Relaxed structures: PdS2 on WTeSe

In the stack, the two sheets are strained by up to about 3% to share a cell.

The stack (Pd10S20Se15Te15W15), relaxed in r2SCAN+rVV10:
75
Lattice="12.2354 0 0 0.3442 12.3092 0 0 0 22.0526" pbc="T T F"
Te 5.173 0.265 6.993
Te 8.455 1.089 6.991
Te 11.744 1.91 6.986
Te 2.797 2.735 6.987
Te 6.083 3.554 6.984
Te 9.37 4.377 6.989
Te 0.419 5.195 6.991
Te 3.704 6.019 6.995
Te 6.988 6.842 6.999
Te 10.274 7.663 7.003
Te 1.323 8.48 7.003
Te 4.611 9.299 7.005
Te 7.894 10.118 7.003
Te 11.181 10.935 6.998
Te 2.23 11.758 6.995
W 9.86 2.46 8.85
W 12.231 0.008 8.856
W 3.287 0.828 8.851
W 6.565 1.646 8.852
W 0.907 3.279 8.851
W 4.201 4.104 8.851
W 7.479 4.925 8.85
W 10.771 5.749 8.856
W 1.816 6.565 8.858
W 5.101 7.388 8.867
W 8.387 8.209 8.87
W 11.674 9.032 8.872
W 2.725 9.85 8.866
W 6.009 10.673 8.87
W 9.295 11.492 8.86
Se 5.164 0.28 10.483
Se 8.446 1.095 10.467
Se 11.741 1.914 10.486
Se 2.801 2.738 10.47
Se 6.089 3.554 10.477
Se 9.37 4.37 10.453
Se 0.423 5.181 10.47
Se 3.7 6.003 10.471
Se 6.989 6.826 10.485
Se 10.274 7.654 10.492
Se 1.329 8.473 10.491
Se 4.61 9.298 10.497
Se 7.901 10.125 10.488
Se 11.18 10.948 10.488
Se 2.228 11.772 10.464
S 9.373 1.118 13.767
S 1.808 1.819 13.772
S 4.522 3.572 13.756
S 9.218 4.298 13.812
S 11.928 6.04 13.782
S 4.401 6.766 13.777
S 7.115 8.493 13.764
S 11.81 9.211 13.771
S 2.293 10.946 13.793
S 6.988 11.678 13.754
Pd 0.308 0.165 14.402
Pd 4.014 1.396 14.385
Pd 7.716 2.629 14.394
Pd 11.427 3.862 14.401
Pd 2.889 5.096 14.383
Pd 6.599 6.322 14.398
Pd 10.294 7.559 14.401
Pd 1.778 8.779 14.403
Pd 5.479 10.019 14.388
Pd 9.19 11.25 14.38
S 6.214 0.971 15.024
S 1.392 3.436 15.028
S 6.081 4.152 15.036
S 1.261 6.615 15.046
S 8.668 9.088 15.039
S 11.382 10.818 15.034
S 10.921 1.695 15.056
S 8.794 5.908 15.068
S 3.979 8.365 15.053
S 3.855 11.541 15.054
